Relaxed point defects in GaAl3N4 (Pm)

Each is one defect in a periodic cell, named by the atoms that it adds and removes. Nearby atoms may have rearranged, and its site needn't be the most stable one. Unless it was free, the lattice is the bulk crystal's, which may come from another functional.

Co in place of one Ga atom (Al24CoGa7N32, charge -4), loosely relaxed in r2SCAN:
64
Lattice="-5.0348 6.2501 -5.4107 -5.0348 -6.2501 -5.4107 -5.0419 6.2501 5.4104" pbc="T T T"
Al -10.054 1.531 -8.24
N -8.148 -1.59 -8.104
N -8.135 1.577 -8.107
N -10.668 1.572 -6.398
N -10.687 4.651 -6.387
Al -7.516 -1.619 -6.315
Al -7.528 1.573 -6.324
Al -12.588 4.685 -6.328
Al -7.51 4.748 -6.318
Ga -10.052 0.004 -5.451
N -8.079 -0.014 -5.44
Ga -10.05 3.115 -5.418
N -8.089 3.147 -5.443
N -12.89 6.165 -5.355
Ga -10.199 6.238 -5.396
N -8.226 6.24 -5.397
Al -7.55 0 -3.618
N -5.66 -0.021 -3.583
N -10.669 3.086 -3.582
N -5.655 3.15 -3.586
Al -7.543 3.155 -3.637
Al -12.592 6.236 -3.585
Al -7.528 6.254 -3.634
N -5.686 -3.109 -3.55
N -10.675 6.236 -3.493
N -5.706 6.234 -3.493
N -8.099 1.593 -2.822
N -3.249 1.561 -2.784
Al -5.029 4.723 -2.759
N -8.152 -1.562 -2.733
Al -5.032 -1.578 -2.728
N -3.134 -1.534 -2.715
Al -5.12 1.571 -2.734
Al -10.072 4.634 -2.68
N -8.177 4.686 -2.723
Al -10.066 7.817 -2.689
N -8.176 7.822 -2.719
Al -10.024 1.45 -2.577
N -11.077 1.634 -1.122
N -5.721 1.57 -0.963
N -5.643 4.701 -0.979
Al -7.743 1.521 -0.886
Al -2.731 1.557 -0.933
N -10.67 4.605 -0.909
Al -7.524 4.715 -0.939
N -10.687 7.796 -0.923
Al -7.522 7.819 -0.945
N -10.715 10.945 -0.947
Co -9.778 0.428 -0.285
Ga -9.994 2.762 0.023
Ga -5.127 3.136 0.009
N -3.172 3.14 0.019
N -7.966 3.223 0.022
Ga -10.061 6.194 -0.017
N -8.094 6.273 -0.03
Ga -10.068 9.445 -0.021
N -8.093 9.356 -0.017
Al -2.53 3.125 1.789
Al -7.528 3.153 1.819
N -5.665 6.243 1.777
Al -7.559 6.271 1.796
Al -7.54 9.351 1.807
N -5.636 3.142 1.891
Al -5.018 4.769 2.771

Co in place of one Ga atom (Al24CoGa7N32, charge -3, atomic moments summing to 1.2 μB), loosely relaxed in r2SCAN:
64
Lattice="-5.0348 6.2501 -5.4107 -5.0348 -6.2501 -5.4107 -5.0419 6.2501 5.4104" pbc="T T T"
Al -10.05 1.54 -8.27
N -8.152 -1.586 -8.108
N -8.13 1.572 -8.104
N -10.672 1.567 -6.415
N -10.691 4.678 -6.376
Al -7.515 -1.604 -6.318
Al -7.528 1.566 -6.324
Al -12.594 4.689 -6.324
Al -7.506 4.717 -6.322
Ga -10.055 0.002 -5.468
Ga -10.053 3.12 -5.454
N -8.083 -0.013 -5.425
N -8.094 3.128 -5.42
N -12.947 6.187 -5.376
Ga -10.137 6.244 -5.396
Al -7.565 -0.003 -3.599
N -5.669 -0.003 -3.576
N -10.69 3.125 -3.625
Al -7.557 3.13 -3.607
N -5.664 3.124 -3.58
Al -12.598 6.24 -3.6
Al -7.529 6.241 -3.627
N -5.707 -3.076 -3.523
N -10.679 6.238 -3.516
N -5.696 6.209 -3.492
N -3.203 1.558 -2.769
N -8.184 -1.556 -2.72
Al -5.038 -1.556 -2.716
N -3.136 -1.546 -2.721
Al -10.087 1.54 -2.736
N -8.174 1.567 -2.741
Al -5.082 1.566 -2.727
Al -10.079 4.652 -2.688
N -8.184 4.678 -2.719
Al -5.032 4.699 -2.747
Al -10.072 7.81 -2.696
N -8.179 7.811 -2.722
N -10.914 1.646 -1.157
N -5.697 1.564 -0.962
N -5.648 4.682 -0.969
N -10.721 10.917 -0.977
Al -7.662 1.521 -0.864
Al -2.607 1.552 -0.947
N -10.671 4.62 -0.91
Al -7.531 4.701 -0.937
N -10.687 7.794 -0.928
Al -7.527 7.814 -0.946
N -3.134 -0.003 -0.004
Co -9.918 0.46 -0.012
Ga -5.077 3.12 -0.005
N -3.118 3.121 0.004
N -8.014 3.188 0.003
Ga -10.064 6.209 -0.009
N -8.095 6.26 -0.027
Ga -10.077 9.437 -0.024
N -8.1 9.356 -0.023
Ga -10.014 2.871 0.056
Al -7.541 3.135 1.812
Al -2.541 3.13 1.805
N -5.661 6.24 1.776
Al -7.56 6.257 1.79
Al -7.558 9.366 1.791
N -5.645 3.122 1.853
Al -5.049 4.718 2.734

Co in place of one Ga atom (Al24CoGa7N32, charge -1, atomic moments summing to 2.7 μB), relaxed in r2SCAN:
64
Lattice="-5.0348 6.2501 -5.4107 -5.0348 -6.2501 -5.4107 -5.0419 6.2501 5.4104" pbc="T T T"
N -8.173 -1.564 -8.123
Al -10.082 1.551 -8.129
N -8.173 1.563 -8.124
N -10.708 1.569 -6.352
N -10.701 4.684 -6.37
Al -7.556 -1.564 -6.331
Al -7.557 1.564 -6.331
Al -12.6 4.7 -6.324
Al -7.542 4.69 -6.329
N -8.11 0 -5.416
Ga -10.071 3.13 -5.417
N -8.11 3.123 -5.415
N -5.661 -3.125 -3.568
Al -7.564 0 -3.601
N -5.662 0 -3.571
N -10.701 3.133 -3.579
Al -7.562 3.126 -3.604
N -5.662 3.124 -3.568
Al -12.606 6.249 -3.619
N -10.693 6.25 -3.565
Al -7.545 6.249 -3.606
N -5.68 6.25 -3.505
N -8.176 -1.564 -2.72
Al -5.04 -1.565 -2.719
N -3.141 -1.561 -2.722
Al -10.083 1.566 -2.709
N -8.176 1.563 -2.72
Al -5.04 1.565 -2.719
N -3.141 1.561 -2.722
Al -10.081 4.688 -2.714
N -8.182 4.683 -2.713
Al -5.047 4.698 -2.718
Al -10.08 7.811 -2.713
N -8.182 7.816 -2.713
N -10.726 1.606 -0.982
N -5.666 1.566 -0.96
N -10.727 10.893 -0.982
Al -7.565 1.549 -0.913
Al -2.506 1.559 -0.918
N -10.712 4.696 -0.949
Al -7.561 4.684 -0.92
N -5.673 4.68 -0.941
N -10.712 7.803 -0.949
Al -7.561 7.816 -0.92
Co -10.056 -0.001 -0.002
N -8.033 0 -0.007
Ga -5.046 -0.001 -0.006
N -3.082 0 -0.006
Ga -10.082 3.11 -0.011
N -8.112 3.125 -0.007
Ga -5.036 3.119 -0.007
N -3.075 3.127 -0.004
Ga -10.075 6.25 -0.004
N -8.11 6.25 -0.007
Ga -5.041 6.25 -0.007
Ga -10.082 9.389 -0.011
N -8.112 9.375 -0.007
Al -7.567 3.123 1.804
N -5.666 3.116 1.831
Al -2.527 3.124 1.807
Al -7.562 6.25 1.807
N -5.662 6.249 1.836
Al -7.567 9.377 1.804
Al -5.048 4.683 2.701

Co in place of one Ga atom (Al24CoGa7N32, charge +1, atomic moments summing to 4.4 μB), relaxed in r2SCAN:
64
Lattice="-5.0348 6.2501 -5.4107 -5.0348 -6.2501 -5.4107 -5.0419 6.2501 5.4104" pbc="T T T"
N -8.172 -1.565 -8.128
Al -10.063 1.584 -8.125
N -8.171 1.564 -8.128
N -10.706 1.559 -6.369
N -10.716 4.691 -6.356
Al -7.558 -1.563 -6.328
Al -7.558 1.562 -6.328
Al -12.601 4.666 -6.342
Al -7.578 4.693 -6.326
Ga -5.023 -3.104 -5.396
Ga -10.069 -0.001 -5.42
N -8.107 0 -5.417
Ga -10.072 3.124 -5.416
N -8.104 3.127 -5.418
Ga -5.022 3.103 -5.396
N -5.661 -3.121 -3.57
Al -7.554 -0.001 -3.609
N -5.655 0 -3.572
N -10.696 3.118 -3.566
Al -7.562 3.126 -3.606
N -5.661 3.121 -3.57
Al -12.606 6.249 -3.582
N -10.707 6.25 -3.577
Al -7.582 6.25 -3.611
N -5.645 6.251 -3.605
N -8.176 -1.562 -2.718
Al -5.039 -1.557 -2.711
N -3.132 -1.562 -2.711
Al -10.067 1.553 -2.737
N -8.176 1.561 -2.718
Al -5.04 1.556 -2.71
N -3.133 1.562 -2.711
Al -10.076 4.687 -2.721
N -8.171 4.689 -2.719
Al -5.028 4.667 -2.715
Al -10.076 7.813 -2.72
N -8.171 7.811 -2.719
N -10.71 4.681 -0.957
N -5.671 4.691 -0.959
N -10.71 7.818 -0.956
N -10.693 1.533 -0.929
Al -7.568 1.583 -0.931
N -5.683 1.557 -0.945
Al -2.545 1.557 -0.914
Al -7.56 4.693 -0.921
Al -7.56 7.806 -0.921
N -10.691 10.966 -0.93
N -8.164 -0.001 -0.008
Ga -5.041 -0.001 -0.003
N -3.08 -0.001 -0.006
N -8.114 3.127 -0.004
Ga -5.039 3.126 -0.007
N -3.071 3.123 -0.008
Ga -10.074 6.25 -0.004
N -8.114 6.25 -0.005
N -8.113 9.372 -0.005
Al -7.561 3.129 1.809
N -5.661 3.131 1.844
Al -2.527 3.124 1.804
Al -7.567 6.25 1.803
N -5.666 6.25 1.838
Al -7.561 9.371 1.809
Al -5.032 4.696 2.673
Co -5.043 6.25 5.405
